Relaxed structures from a DFT study of Sn on Hf's site next to interstitial O in HfO2 (P21/c)

They can include metastable forms, forms that only their symmetry keeps from distorting, and reference structures, such as a clean host or a free molecule. Many lattices were held, and may come from another functional. Learned potentials proposed many of the starting structures, and made any amorphous part.

A supercell with the defect (31 Hf, 65 O and 1 Sn atoms, charge +1, net moment 1 μB), relaxed in r2SCAN:
97
Lattice="1.7293 0 -10.4475 9.3624 0 5.2101 -5.1136 -10.3633 0.0068" pbc="T T T"
Hf 0.373 -2.393 -9.363
Hf -2.503 -10.191 -8.916
O -0.935 -6.114 -8.681
O 4.334 -0.906 -8.626
O -1.226 -7.392 -8.179
O 1.108 -9.075 -7.96
O 1.005 -3.869 -7.926
O 1.413 -6.504 -7.724
O 1.541 -1.352 -7.735
O -1.739 -9.513 -7.038
O 3.341 -4.32 -7.034
Hf 5.068 -5.408 -6.774
Hf 5.103 -0.223 -6.763
Sn -0.021 -5.295 -6.677
Hf 2.178 -7.99 -6.314
Hf 2.205 -2.794 -6.305
Hf 7.295 -2.82 -6.331
O 3.898 -6.907 -6.042
O 3.905 -1.709 -6.033
O -1.219 -6.762 -5.931
O 0.616 -9.096 -5.35
O 5.759 -9.096 -5.343
O 0.63 -3.916 -5.308
O 5.675 -3.903 -5.35
O 1.14 -6.436 -5.079
O 6.209 -6.427 -5.119
O 6.225 -1.256 -5.124
O 1.115 -1.249 -5.117
O -2.151 -8.626 -4.466
O 2.93 -8.641 -4.427
O 8.04 -3.544 -4.449
O 2.914 -3.43 -4.406
Hf 4.639 -7.554 -4.145
Hf -0.437 -7.543 -4.109
Hf -0.441 -2.367 -4.118
Hf 4.626 -2.327 -4.143
Hf -3.352 -10.113 -3.727
Hf 1.758 -10.148 -3.707
Hf 1.769 -4.962 -3.672
Hf 6.679 -4.881 -3.736
O -1.651 -6.081 -3.362
O 3.481 -6.034 -3.421
O 8.584 -0.887 -3.427
O 3.474 -0.839 -3.429
O 0.209 -9.027 -2.723
O 5.327 -9.014 -2.749
O 0.183 -3.839 -2.704
O 5.247 -3.796 -2.715
O 0.68 -6.509 -2.481
O 5.746 -6.457 -2.502
O 0.697 -1.32 -2.496
O 5.79 -1.317 -2.508
O -2.574 -9.432 -1.869
O 7.6 -4.289 -1.884
O 2.529 -9.488 -1.826
O 2.492 -4.31 -1.786
Hf -0.898 -5.403 -1.509
Hf 4.209 -5.389 -1.498
Hf 4.217 -0.22 -1.542
Hf 9.351 -0.211 -1.541
Hf 1.358 -7.997 -1.106
Hf 6.482 -7.949 -1.134
Hf 1.315 -2.804 -1.083
Hf 6.451 -2.786 -1.079
O 3.049 -6.902 -0.809
O 3.035 -1.706 -0.808
O 8.164 -1.701 -0.8
O -2.095 -6.876 -0.741
O -0.213 -9.118 -0.126
O 4.895 -9.084 -0.147
O -0.253 -3.937 -0.09
O 4.881 -3.917 -0.11
O 0.264 -6.458 0.124
O 5.358 -6.433 0.106
O 0.223 -1.272 0.117
O 5.365 -1.259 0.102
O -2.923 -8.854 0.638
O 2.086 -8.664 0.791
O 2.063 -3.467 0.809
O 7.214 -3.481 0.777
Hf -1.225 -7.68 1.026
Hf 3.799 -7.558 1.071
Hf 3.792 -2.383 1.08
Hf 0.934 -10.178 1.53
Hf 0.885 -4.966 1.522
Hf 6.017 -4.966 1.515
O 2.584 -6.074 1.804
O 7.737 -0.894 1.823
O 4.439 -9.033 2.48
O 4.43 -3.863 2.494
O 4.914 -6.517 2.706
O 4.935 -1.357 2.708
O 1.655 -9.495 3.426
O 6.755 -4.301 3.395
Hf 8.477 -0.223 3.701
Hf 5.563 -7.992 4.09
O 7.279 -1.73 4.418

A supercell with the defect (31 Hf, 65 O and 1 Sn atoms, charge +1, net moment 1 μB), relaxed in HSE06:
97
Lattice="1.7293 0 -10.4475 9.3624 0 5.2101 -5.1136 -10.3633 0.0068" pbc="T T T"
Hf -2.491 -10.183 -8.919
O -0.96 -6.144 -8.696
O 4.328 -0.918 -8.613
O -1.222 -7.365 -8.179
O 1.118 -9.075 -7.968
O 1.012 -3.87 -7.928
O 1.384 -6.497 -7.716
O 1.531 -1.349 -7.727
O 3.35 -4.304 -7.052
O -1.735 -9.507 -7.047
Hf 5.062 -5.41 -6.774
Hf 5.096 -0.224 -6.762
Sn -0.016 -5.289 -6.659
Hf 2.181 -7.99 -6.313
Hf 2.21 -2.792 -6.306
Hf 7.301 -2.819 -6.331
O 3.882 -6.888 -6.024
O 3.895 -1.695 -6.017
O -1.215 -6.76 -5.934
O 0.627 -9.094 -5.358
O 5.765 -9.094 -5.353
O 5.684 -3.898 -5.356
O 0.64 -3.914 -5.312
O 1.133 -6.435 -5.068
O 6.191 -6.421 -5.114
O 1.104 -1.252 -5.109
O 6.212 -1.255 -5.118
O -2.142 -8.636 -4.481
O 8.044 -3.551 -4.463
O 2.941 -8.657 -4.447
O 2.925 -3.446 -4.423
Hf 9.731 -2.39 -4.15
Hf 4.635 -7.553 -4.147
Hf -0.442 -7.54 -4.112
Hf -0.444 -2.366 -4.115
Hf 4.621 -2.325 -4.144
Hf -3.346 -10.111 -3.728
Hf 1.762 -10.147 -3.708
Hf 1.777 -4.962 -3.667
Hf 6.677 -4.872 -3.74
O -1.657 -6.09 -3.352
O 3.472 -6.052 -3.399
O 3.464 -0.855 -3.414
O 8.573 -0.902 -3.408
O 5.337 -9.013 -2.756
O 0.221 -9.027 -2.732
O 0.196 -3.841 -2.709
O 5.259 -3.795 -2.721
O 0.671 -6.508 -2.473
O 5.744 -6.454 -2.496
O 0.684 -1.32 -2.487
O 5.78 -1.316 -2.501
O -2.565 -9.423 -1.89
O 7.619 -4.286 -1.9
O 2.541 -9.472 -1.845
O 2.505 -4.295 -1.8
Hf -0.902 -5.404 -1.51
Hf 4.207 -5.392 -1.496
Hf 4.211 -0.223 -1.545
Hf 9.348 -0.213 -1.541
Hf 1.365 -7.997 -1.108
Hf 6.482 -7.954 -1.129
Hf 1.319 -2.805 -1.08
Hf 6.459 -2.788 -1.078
O 3.039 -6.886 -0.789
O 3.027 -1.693 -0.792
O 8.155 -1.687 -0.782
O -2.096 -6.872 -0.737
O 4.905 -9.084 -0.152
O -0.205 -9.117 -0.134
O -0.244 -3.938 -0.094
O 4.895 -3.917 -0.117
O 0.256 -6.463 0.132
O 5.348 -6.436 0.115
O 0.213 -1.272 0.125
O 5.357 -1.264 0.109
O -2.931 -8.844 0.638
O 2.096 -8.682 0.773
O 2.073 -3.483 0.793
O 7.226 -3.496 0.761
Hf -1.223 -7.695 1.013
Hf 3.793 -7.559 1.075
Hf 3.789 -2.383 1.08
Hf 0.94 -10.181 1.532
Hf 0.885 -4.965 1.523
Hf 6.021 -4.967 1.516
O 2.569 -6.092 1.823
O 7.726 -0.912 1.842
O 4.45 -9.036 2.473
O 4.441 -3.865 2.488
O 4.902 -6.518 2.714
O 4.926 -1.356 2.716
O 1.664 -9.48 3.408
O 6.765 -4.288 3.381
Hf 8.473 -0.223 3.704
Hf 5.573 -8.001 4.092
O 7.269 -1.715 4.437

A supercell with the defect (31 Hf, 65 O and 1 Sn atoms, charge +1, net moment 1 μB), relaxed in PBEsol:
97
Lattice="1.7293 0 -10.4475 9.3624 0 5.2101 -5.1136 -10.3633 0.0068" pbc="T T T"
Hf 0.375 -2.387 -9.363
Hf -2.504 -10.186 -8.918
O -0.95 -6.125 -8.673
O 4.332 -0.907 -8.625
O -1.229 -7.402 -8.166
O 1.108 -9.076 -7.954
O 1.012 -3.862 -7.926
O 1.414 -6.506 -7.727
O 1.541 -1.352 -7.737
O -1.736 -9.516 -7.041
O 3.346 -4.32 -7.037
Hf 5.07 -5.414 -6.776
Hf 5.107 -0.228 -6.762
Sn -0.019 -5.297 -6.675
Hf 2.176 -7.995 -6.314
Hf 2.206 -2.798 -6.308
Hf 7.293 -2.826 -6.332
O 3.896 -6.908 -6.041
O 3.904 -1.707 -6.032
O -1.223 -6.765 -5.924
O 5.673 -3.901 -5.352
O 0.616 -9.098 -5.344
O 5.757 -9.097 -5.342
O 0.635 -3.913 -5.303
O 1.139 -6.436 -5.075
O 6.207 -6.426 -5.125
O 6.226 -1.255 -5.126
O 1.114 -1.246 -5.119
O -2.149 -8.625 -4.468
O 2.931 -8.639 -4.428
O 8.043 -3.546 -4.449
O 2.916 -3.428 -4.407
Hf -0.432 -7.541 -4.104
Hf 4.641 -7.549 -4.146
Hf -0.438 -2.361 -4.117
Hf 4.628 -2.321 -4.143
Hf -3.353 -10.107 -3.731
Hf 1.756 -10.143 -3.707
Hf 1.768 -4.956 -3.671
Hf 6.674 -4.877 -3.74
O -1.652 -6.081 -3.361
O 3.48 -6.033 -3.42
O 8.581 -0.886 -3.426
O 3.472 -0.837 -3.427
O 0.209 -9.027 -2.717
O 5.327 -9.013 -2.75
O 0.183 -3.838 -2.702
O 5.246 -3.793 -2.713
O 0.68 -6.51 -2.479
O 5.747 -6.458 -2.508
O 0.697 -1.32 -2.498
O 5.789 -1.317 -2.509
O -2.57 -9.43 -1.872
O 7.595 -4.29 -1.887
O 2.531 -9.489 -1.826
O 2.495 -4.31 -1.786
Hf -0.896 -5.408 -1.506
Hf 4.212 -5.394 -1.498
Hf 4.219 -0.225 -1.54
Hf 9.354 -0.215 -1.541
Hf 1.355 -8.001 -1.102
Hf 6.484 -7.953 -1.141
Hf 1.313 -2.809 -1.083
Hf 6.449 -2.789 -1.079
O 3.046 -6.901 -0.808
O 3.033 -1.706 -0.807
O 8.163 -1.701 -0.799
O -2.103 -6.874 -0.736
O -0.214 -9.119 -0.121
O 4.898 -9.083 -0.149
O -0.252 -3.937 -0.089
O 4.882 -3.917 -0.109
O 0.26 -6.458 0.124
O 5.359 -6.431 0.101
O 0.223 -1.272 0.114
O 5.364 -1.258 0.101
O -2.92 -8.864 0.627
O 2.089 -8.663 0.791
O 2.065 -3.466 0.807
O 7.218 -3.481 0.776
Hf -1.234 -7.679 1.03
Hf 3.804 -7.553 1.07
Hf 3.795 -2.379 1.08
Hf 0.931 -10.172 1.53
Hf 0.884 -4.963 1.52
Hf 6.016 -4.961 1.513
O 2.583 -6.074 1.803
O 7.735 -0.893 1.824
O 4.44 -9.033 2.481
O 4.433 -3.863 2.494
O 4.915 -6.518 2.701
O 4.935 -1.359 2.706
O 1.657 -9.495 3.425
O 6.758 -4.302 3.394
Hf 8.479 -0.228 3.701
Hf 5.559 -7.999 4.089
O 7.276 -1.73 4.419

A supercell with the defect (31 Hf, 65 O and 1 Sn atoms, charge +1, net moment 1 μB), relaxed in RPBE:
97
Lattice="1.7293 0 -10.4475 9.3624 0 5.2101 -5.1136 -10.3633 0.0068" pbc="T T T"
Hf 0.376 -2.393 -9.365
Hf -2.507 -10.189 -8.914
O -0.917 -6.095 -8.703
O 4.347 -0.885 -8.647
O -1.226 -7.388 -8.189
O 1.097 -9.073 -7.951
O 0.993 -3.863 -7.919
O 1.436 -6.509 -7.737
O 1.555 -1.359 -7.744
O -1.752 -9.527 -7.015
O 3.322 -4.354 -7
Hf 5.072 -5.41 -6.773
Hf 5.107 -0.223 -6.764
Sn -0.02 -5.302 -6.678
Hf 2.175 -7.989 -6.316
Hf 2.201 -2.797 -6.306
Hf 7.292 -2.822 -6.33
O 3.922 -6.944 -6.076
O 3.923 -1.736 -6.062
O -1.221 -6.773 -5.932
O 0.599 -9.098 -5.342
O 5.745 -9.097 -5.329
O 0.619 -3.917 -5.296
O 5.657 -3.906 -5.342
O 1.151 -6.431 -5.093
O 6.227 -6.427 -5.127
O 6.241 -1.254 -5.133
O 1.129 -1.244 -5.128
O -2.169 -8.603 -4.439
O 2.904 -8.602 -4.391
O 8.026 -3.524 -4.422
O 2.891 -3.395 -4.372
Hf 4.64 -7.552 -4.144
Hf -0.432 -7.545 -4.106
Hf -0.436 -2.365 -4.119
Hf 4.629 -2.326 -4.144
Hf -3.357 -10.114 -3.728
Hf 1.754 -10.147 -3.708
Hf 1.765 -4.959 -3.672
Hf 6.671 -4.883 -3.732
O 3.504 -5.993 -3.46
O 8.605 -0.854 -3.462
O 3.496 -0.808 -3.461
O -1.635 -6.057 -3.383
O 0.196 -9.026 -2.713
O 5.311 -9.012 -2.739
O 0.165 -3.834 -2.694
O 5.229 -3.791 -2.703
O 0.697 -6.513 -2.491
O 5.747 -6.464 -2.507
O 0.715 -1.321 -2.504
O 5.806 -1.323 -2.518
O -2.584 -9.451 -1.853
O 7.577 -4.314 -1.86
O 2.507 -9.525 -1.792
O 2.466 -4.344 -1.752
Hf -0.892 -5.402 -1.509
Hf 4.209 -5.387 -1.497
Hf 4.223 -0.222 -1.544
Hf 9.355 -0.213 -1.543
Hf 1.356 -7.998 -1.105
Hf 6.472 -7.948 -1.128
Hf 1.31 -2.803 -1.081
Hf 6.448 -2.787 -1.078
O -2.084 -6.894 -0.763
O 3.073 -6.937 -0.844
O 3.052 -1.732 -0.837
O 8.185 -1.734 -0.833
O -0.217 -9.127 -0.122
O 4.879 -9.087 -0.137
O -0.267 -3.94 -0.08
O 4.866 -3.921 -0.1
O 0.279 -6.453 0.112
O 5.37 -6.429 0.1
O 0.237 -1.267 0.108
O 5.377 -1.257 0.095
O -2.914 -8.869 0.63
O 2.064 -8.627 0.828
O 7.197 -3.453 0.808
O 2.042 -3.435 0.841
Hf -1.221 -7.678 1.023
Hf 3.803 -7.557 1.072
Hf 3.795 -2.382 1.08
Hf 0.93 -10.177 1.53
Hf 0.883 -4.966 1.524
Hf 6.014 -4.965 1.517
O 2.608 -6.039 1.771
O 7.762 -0.858 1.791
O 4.423 -9.03 2.492
O 4.416 -3.859 2.504
O 4.929 -6.519 2.697
O 4.951 -1.36 2.699
O 6.737 -4.329 3.425
O 1.633 -9.529 3.462
Hf 8.481 -0.222 3.702
Hf 5.558 -7.993 4.09
O 7.3 -1.761 4.386
